Relaxed structures from a DFT study of O on N's site next to a vacancy of N in AlN (P63mc)

They can include metastable forms, forms that only their symmetry keeps from distorting, and reference structures, such as a clean host or a free molecule. Many lattices were held, and may come from another functional. Learned potentials proposed many of the starting structures, and made any amorphous part.

A supercell with the defect (80 Al, 78 N and 1 O atoms, charge -1, net moment 1 μB), relaxed in HSE06:
159
Lattice="-12.4285 0 0 6.2142 -5.3817 9.9579 -1.5536 13.4542 0" pbc="T T T"
Al -12.425 1.808 0.01
Al -9.329 1.806 0.005
Al -4.655 4.49 0.002
Al -1.545 4.503 0.007
Al -6.213 7.172 0.012
Al -3.072 7.164 0.013
Al -10.886 9.85 0.012
Al -1.521 9.838 0.019
Al -7.776 9.861 0.001
Al -4.648 9.858 0.003
Al -3.1 12.547 0.001
Al -12.424 12.555 0.01
N -10.872 -0.884 1.909
N -7.76 -0.876 1.895
N -4.657 -0.914 1.893
N -1.535 -0.916 1.902
N -9.333 1.824 1.905
N -6.211 1.801 1.892
N -3.114 1.772 1.894
N 0.003 1.814 1.91
N -1.587 4.435 1.899
N -7.778 4.493 1.898
N -4.665 4.484 1.901
N -10.9 4.552 1.893
N -3.035 7.149 1.919
N -9.38 7.162 1.894
N -6.215 7.165 1.912
N -4.635 9.845 1.907
N -1.488 9.81 1.925
N -10.847 9.923 1.905
N -7.774 9.851 1.906
Al -11.256 6.502 2.224
Al -10.88 0.913 2.491
Al -7.773 0.918 2.474
Al -4.665 0.884 2.474
Al -1.545 0.893 2.478
Al -9.359 3.644 2.477
Al -6.224 3.599 2.477
Al -3.121 3.568 2.485
Al 0.001 3.634 2.493
Al -1.44 6.222 2.545
Al -7.817 6.287 2.48
Al -4.635 6.278 2.491
Al -9.355 8.944 2.491
Al -3.064 8.943 2.503
Al -6.211 8.963 2.486
Al -4.649 11.646 2.481
Al -1.529 11.63 2.494
Al -10.866 11.685 2.494
Al -7.774 11.65 2.475
Al 0.113 8.896 2.557
N -9.316 -1.774 4.396
N -6.221 -1.8 4.375
N -3.104 -1.798 4.38
N -0.003 -1.784 4.395
N -7.771 0.908 4.374
N -4.664 0.889 4.374
N -1.55 0.9 4.379
N 1.551 0.905 4.391
N -9.332 3.604 4.384
N -6.22 3.596 4.378
N -3.118 3.575 4.383
N 0.004 3.607 4.407
N -7.783 6.284 4.389
N -4.673 6.284 4.389
N -9.335 8.956 4.408
N -6.218 8.97 4.391
N -3.105 8.969 4.406
N -1.615 6.245 4.467
N -0.001 9.043 4.477
O 1.642 6.227 4.703
Al 0.006 7.174 4.818
Al -7.763 -0.887 4.967
Al -4.663 -0.909 4.955
Al -1.555 -0.892 4.974
Al 1.553 -0.891 4.983
Al -9.323 1.802 4.965
Al -6.215 1.799 4.952
Al -3.108 1.789 4.959
Al -0.002 1.799 4.98
Al 1.56 4.445 5.033
Al -7.773 4.489 4.971
Al -4.659 4.488 4.968
Al -1.574 4.471 5.006
Al -9.284 7.19 5.033
Al -6.22 7.174 4.976
Al -3.125 7.175 5.007
Al -7.773 9.865 4.976
Al -4.661 9.864 4.978
Al -1.562 9.884 5.009
Al 1.558 9.894 5.011
N -4.662 -0.912 6.842
N -6.212 1.795 6.84
N -3.096 1.798 6.847
N 0.007 7.171 6.829
N -6.212 -3.588 6.878
N -3.112 -3.586 6.88
N -0.014 -3.577 6.907
N 3.123 -3.578 6.906
N -7.763 -0.898 6.86
N -1.557 -0.893 6.877
N 1.555 -0.892 6.885
N 0.002 1.79 6.883
N 3.106 1.8 6.861
N -7.774 4.486 6.866
N -4.655 4.488 6.862
N -1.553 4.468 6.901
N 1.556 4.462 6.918
N -9.301 7.183 6.918
N -6.216 7.172 6.881
N -3.119 7.184 6.904
Al -7.765 0.898 7.438
Al -4.651 0.89 7.406
Al -6.211 3.588 7.439
Al -1.542 6.283 7.439
Al 0 8.956 7.436
Al -6.213 -1.79 7.461
Al -3.114 -1.79 7.466
Al -0.002 -1.785 7.477
Al 3.114 -1.784 7.477
Al -1.558 0.9 7.47
Al 1.561 0.903 7.475
Al -3.113 3.582 7.47
Al -0.004 3.577 7.492
Al 3.119 3.58 7.487
Al -7.758 6.268 7.492
Al -4.663 6.274 7.478
Al 1.545 6.281 7.453
Al -6.216 8.968 7.471
Al -3.116 8.975 7.483
Al 3.116 8.977 7.491
N -4.618 0.874 9.259
N 4.651 0.89 9.309
N -6.21 3.597 9.312
N -4.663 -4.485 9.373
N -1.561 -4.479 9.38
N 1.553 -4.491 9.355
N 4.669 -4.486 9.387
N -6.215 -1.791 9.357
N -3.113 -1.791 9.365
N -0.001 -1.784 9.375
N 3.109 -1.79 9.372
N -1.551 0.904 9.369
N 1.564 0.906 9.38
N -3.113 3.586 9.364
N 0.003 3.584 9.387
N 3.124 3.581 9.384
N -7.759 6.263 9.39
N -4.663 6.274 9.373
N -1.552 6.276 9.359
N 1.557 6.273 9.366
Al 0.003 -3.586 9.946
Al -6.185 1.775 9.929
Al -3.107 7.173 9.95
Al 0.001 7.169 9.946
Al 3.105 -3.589 9.951
Al -4.671 -0.869 9.952
Al -1.563 -0.889 9.956
Al -3.132 1.789 9.954
